Relaxed surfaces of LaSbO4 (P21/c)

Miller indices refer to the conventional cell with roughly a = 7.7 Å, b = 5.5 Å, c = 7.7 Å, beta = 101.0°. A slab's termination, or an adsorbate's site, needn't be the most stable one. Unless it was free, the lattice is the bulk crystal's, which may come from another functional.

A (100) slab (8 La, 32 O and 8 Sb atoms), relaxed in r2SCAN:
48
Lattice="5.603 0 0 0 7.7834 0 0 0 28.9335" pbc="T T F"
O 2.863 1.923 7.874
O 5.542 5.815 7.874
O 0.066 2.249 8.252
O 2.736 6.14 8.252
La 1.306 0.173 8.385
La 1.495 4.065 8.385
O 4.681 0.102 9.436
Sb 4.109 2.032 9.373
O 3.723 3.994 9.436
Sb 4.296 5.924 9.373
O 2.341 1.554 10.314
O 0.461 5.445 10.314
O 5.131 2.289 11.087
O 3.274 6.181 11.087
O 1.913 3.75 11.942
O 0.889 7.642 11.942
Sb 1.298 1.826 11.959
Sb 1.504 5.718 11.959
O 2.766 1.583 13.21
O 0.036 5.474 13.21
La 4.096 3.686 13.267
La 4.309 7.578 13.267
O 0.131 1.931 13.558
O 2.67 5.823 13.558
O 2.933 3.53 15.376
O 5.472 7.422 15.376
La 1.294 1.775 15.666
O 5.567 3.879 15.723
La 1.507 5.667 15.666
O 2.837 7.77 15.723
O 4.714 1.711 16.992
Sb 4.099 3.635 16.975
O 3.69 5.603 16.992
Sb 4.305 7.527 16.975
O 2.329 3.172 17.847
O 0.472 7.064 17.847
O 3.262 0.016 18.619
O 5.142 3.907 18.619
O 0.922 1.468 19.497
O 1.88 5.359 19.497
Sb 1.307 3.429 19.561
Sb 1.494 7.321 19.561
La 4.297 1.397 20.549
La 4.108 5.288 20.549
O 2.867 3.212 20.682
O 5.537 7.104 20.682
O 0.061 3.538 21.059
O 2.74 7.43 21.059

A (012) slab (16 La, 64 O and 16 Sb atoms), relaxed in r2SCAN:
96
Lattice="7.7316 0 0 -1.58 13.5521 0 0 0 28.5853" pbc="T T F"
O 1.876 0.965 8.089
O 2.873 3.783 8.421
O 1.614 10.736 8.583
O 6.54 9.838 8.704
O 6.458 4.888 8.897
O 4.657 7.296 8.912
O 5.417 0.706 9.107
Sb 1.689 2.487 9.224
La 1.7 13 9.223
Sb 0.514 9.34 9.324
La 2.487 6.056 9.422
O 0.013 7.359 9.434
La 5.162 3.146 9.581
La 4.419 9.562 9.624
O -0.088 1.83 9.867
O 2.228 8.464 9.86
Sb 6.05 6.422 9.974
Sb 6.87 0.021 10.185
O 4.258 11.934 10.289
O 3.013 1.735 10.388
O 1.266 4.033 10.442
O 4.419 5.335 10.606
O -0.718 12.708 10.592
O 0.381 10.002 11.149
O 5.716 8.095 11.221
O 1.581 12.645 11.634
O 6.807 5.483 11.695
O 1.902 6.184 11.757
O 5.104 2.847 11.951
O 6.523 0.385 12.057
O 3.767 9.672 12.164
Sb -0.015 11.628 12.249
Sb 0.775 4.67 12.273
La 1.754 8.397 12.485
La 2.528 1.497 12.66
O 6.033 10.738 12.764
La 3.567 11.967 12.811
O 0.137 2.811 12.872
La 4.482 5.08 12.946
Sb 5.359 8.835 13.043
O 2.416 3.867 13.1
Sb 6.157 1.938 13.296
O 4.137 7.38 13.487
O 1.229 10.714 13.457
O -0.303 13.074 13.596
O 4.535 0.86 13.733
O -0.692 8.06 13.724
O 0.483 5.438 14.108
O 5.668 3.481 14.477
O 6.844 0.859 14.861
O 1.617 8.059 14.852
O 4.875 9.397 14.989
O 2.015 1.539 15.098
O 3.342 11.757 15.128
Sb -0.005 6.981 15.289
Sb 0.792 0.084 15.542
O 3.736 5.052 15.486
La 1.669 3.839 15.639
O 6.014 6.108 15.713
La 1.004 10.504 15.774
O 6.27 11.733 15.821
La 3.624 7.422 15.925
La 4.398 0.522 16.1
Sb 5.377 4.249 16.313
Sb 4.586 10.844 16.336
O 0.805 12.799 16.421
O -0.371 8.534 16.528
O 1.047 6.072 16.635
O 4.25 2.735 16.828
O 7.076 3.436 16.89
O 2.99 9.826 16.951
O 0.435 0.824 17.364
O 4.19 12.469 17.437
O 1.733 3.584 17.979
O 5.289 9.763 17.993
O 4.885 4.886 18.143
O 3.138 7.184 18.197
O 0.313 10.537 18.296
Sb -0.718 8.898 18.4
Sb 0.102 2.497 18.611
O 3.923 0.455 18.725
O 6.24 7.089 18.719
La 0.989 5.773 19.004
La 0.152 12.909 18.961
O 6.139 1.56 19.152
La 3.664 2.863 19.164
Sb 4.058 13.131 19.261
Sb 4.463 6.432 19.361
La 2.871 9.471 19.362
O 0.735 8.213 19.478
O 1.495 1.623 19.673
O -0.306 4.031 19.688
O 5.763 12.633 19.882
O 2.957 11.735 20.002
O 3.278 5.136 20.165
O 4.276 7.954 20.496

A (001) slab (8 La, 32 O and 8 Sb atoms), relaxed in r2SCAN:
48
Lattice="5.603 0 0 0 7.7316 0 0 0 30.1031" pbc="T T F"
O 1.965 2.12 7.893
La 3.978 3.295 8.236
O 5.508 5.741 8.424
O 2.975 5.346 8.747
O 5.07 0.86 8.934
Sb 4.152 6.86 9.158
Sb 1.332 1.61 9.639
O 2.419 7.661 9.74
O 0.054 3.152 9.888
O 2.745 2.882 10.246
La 1.285 5.171 10.394
O 4.831 6.575 10.949
O 0.886 1.249 11.59
La 4.314 2.509 11.984
O 2.796 5.052 12.248
O 5.436 4.535 12.568
Sb 4.291 6.141 12.829
O 3.287 0.115 12.891
Sb 1.492 0.814 13.492
O 0.452 6.866 13.489
O 2.645 2.427 13.72
O 0.023 1.979 14.004
La 1.505 4.44 14.307
O 3.665 5.696 14.679
O 1.938 0.456 15.424
La 4.098 1.711 15.796
O 5.58 4.172 16.099
O 2.958 3.724 16.383
Sb 4.111 5.338 16.611
O 5.151 7.017 16.614
O 2.316 6.037 17.212
Sb 1.312 0.011 17.274
O 0.167 1.617 17.535
O 2.807 1.099 17.856
La 1.289 3.642 18.119
O 4.717 4.903 18.513
O 0.772 7.308 19.154
La 4.318 0.981 19.709
O 2.858 3.27 19.858
O 5.549 3 20.215
O 3.184 6.222 20.363
Sb 4.271 4.542 20.464
Sb 1.452 7.023 20.945
O 0.533 5.292 21.169
O 2.628 0.806 21.356
O 0.095 0.411 21.68
La 1.625 2.857 21.867
O 3.638 4.032 22.21

A (210) slab (16 La, 64 O and 16 Sb atoms), relaxed in r2SCAN:
96
Lattice="7.7834 0 0 1.5695 13.5236 0 0 0 28.0086" pbc="T T F"
O 6.896 3.674 7.804
O 7.784 0.252 8.229
O 3.555 10.319 8.339
O 3.695 0.231 8.532
O 7.708 6.589 8.562
O 7.129 10.21 8.605
La 5.846 1.517 8.829
O 5.298 8.07 8.755
La 1.824 1.519 9.04
O 1.745 4.368 9.029
La 1.452 11.607 9.015
Sb 7.265 8.366 9.095
O 3.934 2.972 9.192
Sb 3.481 8.622 9.247
O 1.499 8.884 9.164
Sb 7.489 4.663 9.281
La 5.32 11.729 9.477
Sb 3.583 4.789 9.637
O 5.495 5.231 9.814
O 3.11 6.757 9.835
O 7.525 2.758 10.142
O 7.492 12.867 10.135
O 3.152 12.521 10.37
O 3.96 9.559 10.879
O 7.011 8.332 11.004
O 7.768 5.254 11.131
O 2.038 1.43 11.493
O 3.458 4.686 11.557
O 5.477 1.377 11.868
O 7.821 11.044 11.917
O 5.365 12.603 11.864
La 5.679 6.181 12.117
Sb 7.34 12.977 12.099
Sb 3.424 13.095 12.217
La 1.751 6.3 12.322
La 7.604 2.514 12.417
O 1.712 8.865 12.413
O 9.258 13.518 12.447
Sb 7.556 9.279 12.692
La 3.71 2.583 12.83
Sb 3.617 9.397 12.802
O 3.867 7.465 12.902
O 5.604 9.684 13.084
O 3.219 11.349 13.133
O 5.875 4.091 13.23
O 7.436 7.373 13.303
O 1.547 3.791 13.445
O 2.328 0.583 13.927
O 7.025 12.94 14.082
O 7.806 9.732 14.564
O 1.916 6.151 14.705
O 3.478 9.432 14.778
O 6.134 2.175 14.876
O 3.749 3.84 14.925
O 5.486 6.058 15.107
Sb 5.736 4.127 15.206
La 5.643 10.941 15.179
Sb 1.797 4.245 15.317
O 0.094 0.006 15.562
O 7.641 4.659 15.595
La 1.749 11.01 15.591
La 7.602 7.224 15.686
Sb 5.928 0.429 15.792
Sb 2.013 0.547 15.91
La 3.674 7.342 15.892
O 3.988 0.921 16.145
O 1.532 2.48 16.091
O 3.876 12.146 16.141
O 5.895 8.838 16.452
O 7.315 12.094 16.515
O 1.585 8.269 16.878
O 2.342 5.192 17.005
O 5.393 3.965 17.13
O 6.201 1.003 17.638
O 1.861 0.657 17.874
O 1.828 10.765 17.867
O 6.243 6.767 18.174
O 3.858 8.293 18.195
Sb 5.77 8.735 18.371
La 4.033 1.795 18.532
Sb 1.864 8.86 18.728
O 7.854 4.639 18.845
Sb 5.872 4.901 18.762
O 5.419 10.552 18.816
Sb 2.088 5.157 18.913
La 7.901 1.917 18.993
O 7.608 9.155 18.98
La 7.529 12.005 18.969
La 3.507 12.006 19.18
O 4.055 5.454 19.253
O 2.224 3.314 19.404
O 1.645 6.935 19.447
O 5.658 13.292 19.476
O 5.798 3.205 19.67
O 1.569 13.272 19.779
O 2.456 9.849 20.205
